Relaxed crystal structures

Ag3AlF6 (C2/m), relaxed in r2SCAN:
{"group": "C2/m", "cell": {"a": 9.651, "b": 5.435, "c": 6.165, "beta": 127.23}, "sites": [["Ag", "2a", 0, 0, 0], ["Ag", "4i", 0.2996, 0, 0.8112], ["Al", "2d", 0, 0.5, 0.5], ["F", "4i", 0.287, 0, 0.4265], ["F", "8j", 0.0729, 0.2671, 0.7571]]}

GdAg24Al7F48 (P-1), relaxed in r2SCAN:
{"group": "P-1", "cell": {"a": 10.131, "b": 10.973, "c": 9.824, "alpha": 89.04, "beta": 103.79, "gamma": 89.77}, "sites": [["Gd", "1a", 0, 0, 0], ["Al", "1c", 0, 0.5, 0], ["Al", "2i", 0.5121, 0.2511, 0.0037], ["Al", "2i", 0.0057, 0.2522, 0.5073], ["Al", "1f", 0.5, 0, 0.5], ["Al", "1h", 0.5, 0.5, 0.5], ["Ag", "2i", 0.7438, 0.9568, 0.2472], ["Ag", "2i", 0.7488, 0.467, 0.2633], ["Ag", "2i", 0.2557, 0.2182, 0.255], ["Ag", "2i", 0.2435, 0.7012, 0.2486], ["Ag", "2i", 0.8526, 0.0127, 0.6322], ["Ag", "2i", 0.8609, 0.5137, 0.6464], ["Ag", "2i", 0.369, 0.2566, 0.645], ["Ag", "2i", 0.3533, 0.7587, 0.638], ["Ag", "2i", 0.8543, 0.2542, 0.156], ["Ag", "2i", 0.8382, 0.7235, 0.1508], ["Ag", "2i", 0.3673, 0.4903, 0.142], ["Ag", "2i", 0.3764, 0.9942, 0.1434], ["F", "2i", 0.1712, 0.8912, 0.1254], ["F", "2i", 0.1422, 0.154, 0.0385], ["F", "2i", 0.9419, 0.042, 0.1976], ["F", "2i", 0.1461, 0.4142, 0.0999], ["F", "2i", 0.0925, 0.6402, 0.0388], ["F", "2i", 0.9395, 0.5144, 0.1597], ["F", "2i", 0.6443, 0.1439, 0.0886], ["F", "2i", 0.6334, 0.3736, 0.0484], ["F", "2i", 0.4627, 0.2709, 0.1681], ["F", "2i", 0.3812, 0.3606, 0.9217], ["F", "2i", 0.3954, 0.1263, 0.9576], ["F", "2i", 0.5571, 0.2341, 0.837], ["F", "2i", 0.1479, 0.3496, 0.5886], ["F", "2i", 0.1172, 0.1213, 0.5447], ["F", "2i", 0.964, 0.2322, 0.6756], ["F", "2i", 0.8643, 0.1565, 0.4273], ["F", "2i", 0.8958, 0.3849, 0.4687], ["F", "2i", 0.0504, 0.2742, 0.3399], ["F", "2i", 0.6314, 0.0991, 0.5936], ["F", "2i", 0.6152, 0.8711, 0.5411], ["F", "2i", 0.4431, 0.9715, 0.6597], ["F", "2i", 0.6335, 0.601, 0.5883], ["F", "2i", 0.6168, 0.3724, 0.5417], ["F", "2i", 0.4503, 0.4737, 0.6638]]}

KAg23GdAl7F48 (P1), relaxed in r2SCAN:
{"group": "P1", "cell": {"a": 11.536, "b": 9.606, "c": 9.985, "alpha": 97.91, "beta": 103.2, "gamma": 89.23}, "sites": [["Gd", "1a", 0, -0.0041, 0.0022], ["K", "1a", 0.7926, 0.8453, 0.2532], ["Al", "1a", 0.4799, 0.0083, -0.0004], ["Al", "1a", 0.2699, 0.4992, 0.9981], ["Al", "1a", 0.7616, 0.525, 0.0074], ["Al", "1a", 0.8662, 0.2497, 0.5008], ["Al", "1a", 0.1182, 0.7346, 0.4928], ["Al", "1a", 0.3828, 0.2572, 0.5122], ["Al", "1a", 0.618, 0.7573, 0.5023], ["Ag", "1a", 0.1766, 0.1667, 0.7349], ["Ag", "1a", 0.591, 0.3752, 0.239], ["Ag", "1a", 0.4412, 0.6716, 0.7357], ["Ag", "1a", 0.3381, 0.8479, 0.2804], ["Ag", "1a", 0.668, 0.16, 0.7685], ["Ag", "1a", 0.0861, 0.3382, 0.2642], ["Ag", "1a", 0.8897, 0.6558, 0.7238], ["Ag", "1a", 0.8879, 0.9354, 0.6125], ["Ag", "1a", 0.1136, 0.0581, 0.3766], ["Ag", "1a", 0.6523, 0.4164, 0.6609], ["Ag", "1a", 0.3534, 0.5621, 0.3721], ["Ag", "1a", 0.3722, 0.9503, 0.6528], ["Ag", "1a", 0.5859, 0.1078, 0.3419], ["Ag", "1a", 0.1493, 0.4478, 0.6493], ["Ag", "1a", 0.8579, 0.5379, 0.3641], ["Ag", "1a", 0.7619, 0.1786, 0.1459], ["Ag", "1a", 0.2224, 0.8017, 0.8484], ["Ag", "1a", 0.5128, 0.7071, 0.1497], ["Ag", "1a", 0.4909, 0.3519, 0.8687], ["Ag", "1a", 0.2803, 0.1952, 0.139], ["Ag", "1a", 0.6833, 0.8255, 0.858], ["Ag", "1a", 0.0524, 0.6472, 0.1184], ["Ag", "1a", 0.9864, 0.3215, 0.8362], ["F", "1a", 0.1755, 0.984, 0.1472], ["F", "1a", 0.8088, 0.0367, 0.9204], ["F", "1a", 0.0457, 0.2243, 0.0416], ["F", "1a", 1.0176, 0.7748, 0.921], ["F", "1a", 0.937, 0.0163, 0.1963], ["F", "1a", 0.0391, 1.023, 0.799], ["F", "1a", 0.632, 0.9769, 0.0887], ["F", "1a", 0.3271, 0.0258, 0.9075], ["F", "1a", 0.5043, 0.1948, 0.0491], ["F", "1a", 0.4603, 0.8189, 0.9506], ["F", "1a", 0.4325, -0.0011, 0.1586], ["F", "1a", 0.5309, 1.0165, 0.8419], ["F", "1a", 0.4247, 0.482, 0.0848], ["F", "1a", 0.6183, 0.5668, 0.9021], ["F", "1a", 0.2762, 0.6863, 0.0571], ["F", "1a", 0.7077, 0.344, 0.9889], ["F", "1a", 0.2252, 0.471, 0.1565], ["F", "1a", 0.8183, 0.4828, 0.8506], ["F", "1a", 0.9003, 0.4805, 0.1163], ["F", "1a", 0.1167, 0.5137, 0.9077], ["F", "1a", 0.8146, 0.7042, 0.0218], ["F", "1a", 0.2629, 0.3136, 0.9405], ["F", "1a", 0.7015, 0.5709, 0.1616], ["F", "1a", 0.3154, 0.5296, 0.841], ["F", "1a", 0.9321, 0.4172, 0.5937], ["F", "1a", 0.0707, 0.5572, 0.4125], ["F", "1a", 0.4372, 0.4315, 0.5941], ["F", "1a", 0.5639, 0.5982, 0.3837], ["F", "1a", 0.1693, 0.9111, 0.5744], ["F", "1a", 0.796, 0.0862, 0.4119], ["F", "1a", 0.676, 0.9118, 0.6235], ["F", "1a", 0.3293, 0.082, 0.4337], ["F", "1a", 0.0076, 0.1653, 0.5455], ["F", "1a", 0.9738, 0.8001, 0.4328], ["F", "1a", 0.5332, 0.1914, 0.5555], ["F", "1a", 0.4652, 0.7982, 0.5051], ["F", "1a", 0.2644, 0.667, 0.5575], ["F", "1a", 0.7244, 0.3381, 0.4539], ["F", "1a", 0.7706, 0.7107, 0.4997], ["F", "1a", 0.2321, 0.32, 0.471], ["F", "1a", 0.8306, 0.2098, 0.6595], ["F", "1a", 0.1601, 0.7665, 0.3346], ["F", "1a", 0.3614, 0.2186, 0.6787], ["F", "1a", 0.6066, 0.8524, 0.3569], ["F", "1a", 0.0787, 0.6995, 0.6525], ["F", "1a", 0.9016, 0.2901, 0.3423], ["F", "1a", 0.6289, 0.6615, 0.6487], ["F", "1a", 0.4101, 0.2983, 0.3496]]}

GdAg24InAl6F48 (P-1), relaxed in r2SCAN:
{"group": "P-1", "cell": {"a": 11.586, "b": 9.734, "c": 11.3, "alpha": 72.43, "beta": 114.8, "gamma": 86.61}, "sites": [["Gd", "1a", 0, 0, 0], ["In", "1f", 0.5, 0, 0.5], ["Al", "1d", 0.5, 0, 0], ["Al", "1b", 0, 0, 0.5], ["Al", "2i", 0.2504, 0.5079, -0.0082], ["Al", "2i", 0.2529, 0.4999, 0.5012], ["Ag", "2i", 0.8996, 0.6908, 0.2619], ["Ag", "2i", 0.634, 0.2141, 0.2458], ["Ag", "2i", 0.4023, 0.7161, 0.2451], ["Ag", "2i", 0.1465, 0.2189, 0.2572], ["Ag", "2i", 0.0497, 0.6315, 0.642], ["Ag", "2i", 0.8003, 0.1277, 0.6258], ["Ag", "2i", 0.558, 0.5962, 0.6533], ["Ag", "2i", 0.2923, 0.1137, 0.6595], ["Ag", "2i", 0.7996, 0.0971, 0.1478], ["Ag", "2i", 0.5642, 0.5953, 0.144], ["Ag", "2i", 0.3082, 0.117, 0.1283], ["Ag", "2i", 0.0687, 0.5807, 0.1549], ["F", "2i", 0.2116, 0.9146, 0.1019], ["F", "2i", 0.0463, 0.2039, 0.0394], ["F", "2i", 0.9873, 0.9011, 0.197], ["F", "2i", 0.6734, 0.9192, 0.0878], ["F", "2i", 0.537, 0.1676, 0.0318], ["F", "2i", 0.4955, 0.9297, 0.1655], ["F", "2i", 0.4253, 0.4347, 0.0818], ["F", "2i", 0.2748, 0.6691, 0.0382], ["F", "2i", 0.2412, 0.416, 0.1526], ["F", "2i", 0.9242, 0.4222, 0.1005], ["F", "2i", 0.7714, 0.6529, 0.0571], ["F", "2i", 0.7408, 0.3997, 0.1697], ["F", "2i", 0.0698, 0.1359, 0.5719], ["F", "2i", 0.1604, 0.8981, 0.5562], ["F", "2i", 0.0096, 0.8891, 0.6668], ["F", "2i", 0.5925, 0.1289, 0.6109], ["F", "2i", 0.6803, 0.9117, 0.5277], ["F", "2i", 0.53, 0.8346, 0.6838], ["F", "2i", 0.3325, 0.6189, 0.5929], ["F", "2i", 0.4103, 0.4038, 0.5396], ["F", "2i", 0.2676, 0.37, 0.664], ["F", "2i", 0.8274, 0.6186, 0.5905], ["F", "2i", 0.9034, 0.4046, 0.5346], ["F", "2i", 0.7616, 0.3722, 0.6618]]}

GdAg24InAl6F48 (P-1), relaxed in r2SCANh:
{"group": "P-1", "cell": {"a": 11.598, "b": 9.78, "c": 11.359, "alpha": 72.53, "beta": 115.82, "gamma": 87.16}, "sites": [["Gd", "1a", 0, 0, 0], ["In", "1f", 0.5, 0, 0.5], ["Al", "1d", 0.5, 0, 0], ["Al", "1b", 0, 0, 0.5], ["Al", "2i", 0.2522, 0.5096, -0.008], ["Al", "2i", 0.2511, 0.5003, 0.5013], ["Ag", "2i", 0.8962, 0.6984, 0.2613], ["Ag", "2i", 0.6301, 0.2167, 0.2485], ["Ag", "2i", 0.3999, 0.7125, 0.2488], ["Ag", "2i", 0.1436, 0.2315, 0.2557], ["Ag", "2i", 0.0524, 0.6363, 0.6387], ["Ag", "2i", 0.798, 0.1336, 0.618], ["Ag", "2i", 0.5567, 0.6047, 0.6468], ["Ag", "2i", 0.299, 0.1192, 0.6532], ["Ag", "2i", 0.8026, 0.1004, 0.1498], ["Ag", "2i", 0.5654, 0.6011, 0.1387], ["Ag", "2i", 0.3078, 0.117, 0.1167], ["Ag", "2i", 0.0682, 0.5838, 0.1496], ["F", "2i", 0.2117, 0.9119, 0.1049], ["F", "2i", 0.052, 0.2014, 0.0411], ["F", "2i", 0.9881, 0.9038, 0.196], ["F", "2i", 0.6746, 0.9213, 0.0942], ["F", "2i", 0.5343, 0.1642, 0.0382], ["F", "2i", 0.491, 0.9242, 0.1608], ["F", "2i", 0.4272, 0.4359, 0.0866], ["F", "2i", 0.2776, 0.6701, 0.038], ["F", "2i", 0.2409, 0.4203, 0.1503], ["F", "2i", 0.9231, 0.4211, 0.1033], ["F", "2i", 0.7712, 0.6489, 0.0589], ["F", "2i", 0.7374, 0.399, 0.1667], ["F", "2i", 0.0766, 0.1284, 0.5796], ["F", "2i", 0.1581, 0.8897, 0.5624], ["F", "2i", 0.0012, 0.8914, 0.661], ["F", "2i", 0.5839, 0.1418, 0.5984], ["F", "2i", 0.6842, 0.924, 0.5307], ["F", "2i", 0.537, 0.8395, 0.6872], ["F", "2i", 0.3334, 0.6161, 0.5958], ["F", "2i", 0.4079, 0.4062, 0.5393], ["F", "2i", 0.2666, 0.3699, 0.6623], ["F", "2i", 0.8308, 0.6165, 0.5922], ["F", "2i", 0.9046, 0.4056, 0.5349], ["F", "2i", 0.7645, 0.3717, 0.6604]]}

EuAg23MgAl7F48 (P1), relaxed in r2SCAN:
{"group": "P1", "cell": {"a": 9.914, "b": 11.022, "c": 9.908, "alpha": 89.37, "beta": 105.83, "gamma": 87.15}, "sites": [["Mg", "1a", -0.0059, -0.0092, 0.0145], ["Eu", "1a", 0.1098, 0.9789, 0.3618], ["Al", "1a", -0.0015, 0.506, -0.0114], ["Al", "1a", 0.4993, 0.2484, 0], ["Al", "1a", 0.4975, 0.7471, -0.0001], ["Al", "1a", 0.0009, 0.2479, 0.5028], ["Al", "1a", 0.0016, 0.7526, 0.5037], ["Al", "1a", 0.4775, -0.0016, 0.486], ["Al", "1a", 0.5104, 0.499, 0.5122], ["Ag", "1a", 0.6925, 0.9646, 0.2235], ["Ag", "1a", 0.2688, 0.0386, 0.7669], ["Ag", "1a", 0.7331, 0.458, 0.2348], ["Ag", "1a", 0.2834, 0.5267, 0.7838], ["Ag", "1a", 0.2162, 0.2823, 0.2752], ["Ag", "1a", 0.7196, 0.7732, 0.7582], ["Ag", "1a", 0.2915, 0.7117, 0.2374], ["Ag", "1a", 0.7801, 0.2337, 0.7175], ["Ag", "1a", 0.8658, -0.0104, 0.6553], ["Ag", "1a", 0.8796, 0.5202, 0.6255], ["Ag", "1a", 0.1171, 0.5092, 0.3609], ["Ag", "1a", 0.3924, 0.2423, 0.6477], ["Ag", "1a", 0.6288, 0.7464, 0.3633], ["Ag", "1a", 0.3694, 0.7395, 0.6389], ["Ag", "1a", 0.6096, 0.252, 0.3565], ["Ag", "1a", 0.865, 0.2601, 0.1025], ["Ag", "1a", 0.1259, 0.7623, 0.8792], ["Ag", "1a", 0.8639, 0.7422, 0.1335], ["Ag", "1a", 0.131, 0.2222, 0.8999], ["Ag", "1a", 0.3608, 0.4729, 0.1676], ["Ag", "1a", 0.656, 0.4728, 0.8767], ["Ag", "1a", 0.3289, 1.0193, 0.0945], ["Ag", "1a", 0.6471, 0.0147, 0.8319], ["F", "1a", 0.1545, 0.8964, 0.1451], ["F", "1a", 0.8494, 0.1119, 0.921], ["F", "1a", 0.1065, 0.1272, 0.1146], ["F", "1a", 0.9009, 0.8499, 0.9294], ["F", "1a", 0.9069, -0.0202, 0.1712], ["F", "1a", 0.0718, 0.998, 0.8517], ["F", "1a", 0.1483, 0.3996, 0.0522], ["F", "1a", 0.8428, 0.6028, 0.923], ["F", "1a", 0.0918, 0.6298, 0.0791], ["F", "1a", 0.9015, 0.3791, 0.9054], ["F", "1a", 0.9465, 0.4732, 0.1494], ["F", "1a", 0.0586, 0.5393, 0.8369], ["F", "1a", 0.6536, 0.1895, 0.1355], ["F", "1a", 0.355, 0.8392, 0.8836], ["F", "1a", 0.5393, 0.4018, 0.0521], ["F", "1a", 0.3683, 0.6364, 1.0041], ["F", "1a", 0.3975, 0.2382, 0.1257], ["F", "1a", 0.5342, 0.6744, 0.8508], ["F", "1a", 0.3427, 0.307, 0.8669], ["F", "1a", 0.637, 0.6547, 0.12], ["F", "1a", 0.4649, 0.0942, 0.9471], ["F", "1a", 0.6243, 0.8587, -0.0036], ["F", "1a", 0.5986, 0.2588, 0.8722], ["F", "1a", 0.4609, 0.8214, 0.1501], ["F", "1a", 0.1653, 0.317, 0.512], ["F", "1a", 0.8626, 0.6615, 0.4105], ["F", "1a", 0.0916, 0.1017, 0.5689], ["F", "1a", 0.9039, 0.8959, 0.4341], ["F", "1a", 1.0051, 0.2977, 0.6746], ["F", "1a", 0.0673, 0.756, 0.347], ["F", "1a", 0.8368, 0.1763, 0.4901], ["F", "1a", 0.1468, 0.8498, 0.5806], ["F", "1a", 0.91, 0.3878, 0.4243], ["F", "1a", 0.1106, 0.6187, 0.572], ["F", "1a", 0.0026, 0.1894, 0.3319], ["F", "1a", 0.9361, 0.7609, 0.6545], ["F", "1a", 0.5743, 0.1256, 0.5674], ["F", "1a", 0.3615, 0.8784, 0.4133], ["F", "1a", 0.6335, 0.8977, 0.5337], ["F", "1a", 0.3173, 0.0985, 0.4354], ["F", "1a", 0.4465, 0.9624, 0.6546], ["F", "1a", 0.5136, 0.0338, 0.3228], ["F", "1a", 0.6002, 0.6313, 0.5857], ["F", "1a", 0.4247, 0.3661, 0.4286], ["F", "1a", 0.6715, 0.4067, 0.5716], ["F", "1a", 0.3473, 0.5912, 0.4495], ["F", "1a", 0.4595, 0.4633, 0.6685], ["F", "1a", 0.5519, 0.5342, 0.3478]]}

GdAg24InAl6F48 (P1), relaxed in r2SCAN:
{"group": "P1", "cell": {"a": 11.309, "b": 10.007, "c": 11.49, "alpha": 72.73, "beta": 120.37, "gamma": 91.72}, "sites": [["Gd", "1a", 0.1768, 0.8789, 0.3609], ["In", "1a", 0.5163, 0.0074, 0.5093], ["Al", "1a", 0.4821, 0.0161, -0.0098], ["Al", "1a", 0.003, -0.0227, 0.5015], ["Al", "1a", 0.2311, 0.5179, 0.9939], ["Al", "1a", 0.7561, 0.4979, 0.0209], ["Al", "1a", 0.2506, 0.5145, 0.5144], ["Al", "1a", 0.7391, 0.4958, 0.4976], ["Ag", "1a", 0.0104, -0.0452, -0.0053], ["Ag", "1a", 0.8435, 0.6946, 0.2553], ["Ag", "1a", 0.0967, 0.3041, 0.6897], ["Ag", "1a", 0.6007, 0.2829, 0.2104], ["Ag", "1a", 0.3968, 0.7686, 0.7525], ["Ag", "1a", 0.4134, 0.6973, 0.2778], ["Ag", "1a", 0.6529, 0.3121, 0.7596], ["Ag", "1a", 0.158, 0.2627, 0.31], ["Ag", "1a", 0.8587, 0.7373, 0.7714], ["Ag", "1a", 0.0372, 0.642, 0.6337], ["Ag", "1a", 0.9122, 0.3315, 0.3796], ["Ag", "1a", 0.8457, 0.1405, 0.6193], ["Ag", "1a", 0.5936, 0.6266, 0.6537], ["Ag", "1a", 0.4187, 0.3646, 0.3657], ["Ag", "1a", 0.3359, 0.1568, 0.6454], ["Ag", "1a", 0.6582, 0.8629, 0.3401], ["Ag", "1a", 0.8076, 0.0875, 0.1318], ["Ag", "1a", 0.1702, 0.9012, 0.8753], ["Ag", "1a", 0.506, 0.6699, 0.0563], ["Ag", "1a", 0.4363, 0.3836, 0.8956], ["Ag", "1a", 0.2749, 0.1222, 0.0839], ["Ag", "1a", 0.7125, 0.9372, 0.9069], ["Ag", "1a", 0.0489, 0.6339, 0.1147], ["Ag", "1a", 0.9965, 0.3128, 0.9365], ["F", "1a", 0.1909, 0.8065, 0.2011], ["F", "1a", 0.8467, 0.1534, 0.9363], ["F", "1a", 0.1531, 0.0874, 0.2], ["F", "1a", 0.827, 0.9523, 0.7836], ["F", "1a", 0.9555, 0.886, 0.186], ["F", "1a", 0.0662, 0.1262, 0.8412], ["F", "1a", 0.6231, 0.8705, 0.0761], ["F", "1a", 0.3453, 0.1609, 0.9016], ["F", "1a", 0.5862, 0.0868, 0.1334], ["F", "1a", 0.3784, 0.9356, 0.8544], ["F", "1a", 0.4094, 0.9164, 0.0932], ["F", "1a", 0.5525, 0.1117, 0.885], ["F", "1a", 0.4134, 0.4678, 0.1337], ["F", "1a", 0.5765, 0.5701, 0.8804], ["F", "1a", 0.2241, 0.6684, 0.0481], ["F", "1a", 0.6996, 0.3265, 1.0341], ["F", "1a", 0.1826, 0.4116, 0.1174], ["F", "1a", 0.7968, 0.4933, 0.8891], ["F", "1a", 0.9326, 0.4226, 0.1643], ["F", "1a", 0.048, 0.5635, 0.86], ["F", "1a", 0.8047, 0.6739, 0.0109], ["F", "1a", 0.2383, 0.3714, 0.9371], ["F", "1a", 0.716, 0.5062, 0.1548], ["F", "1a", 0.2785, 0.6296, 0.8726], ["F", "1a", 0.1093, 0.0894, 0.5966], ["F", "1a", 0.8986, 0.8637, 0.4049], ["F", "1a", 0.1544, 0.8469, 0.5639], ["F", "1a", 0.8507, 0.106, 0.415], ["F", "1a", -0.0091, 0.8834, 0.653], ["F", "1a", 1.033, 0.0607, 0.355], ["F", "1a", 0.5486, 0.1646, 0.5994], ["F", "1a", 0.4091, 0.8724, 0.3944], ["F", "1a", 0.6911, 0.9495, 0.5166], ["F", "1a", 0.3204, 0.0193, 0.4956], ["F", "1a", 0.5742, 0.8424, 0.6984], ["F", "1a", 0.4517, 0.1634, 0.3124], ["F", "1a", 0.3394, 0.6681, 0.5462], ["F", "1a", 0.6902, 0.3544, 0.4204], ["F", "1a", 0.4098, 0.3948, 0.6405], ["F", "1a", 0.5816, 0.4987, 0.5046], ["F", "1a", 0.2216, 0.4952, 0.6589], ["F", "1a", 0.6429, 0.627, 0.3192], ["F", "1a", 0.7825, 0.639, 0.5714], ["F", "1a", 0.152, 0.3705, 0.4769], ["F", "1a", 0.8924, 0.5022, 0.4825], ["F", "1a", 0.0988, 0.6479, 0.394], ["F", "1a", 0.8329, 0.3658, 0.6711], ["F", "1a", 0.2745, 0.5255, 0.3686]]}
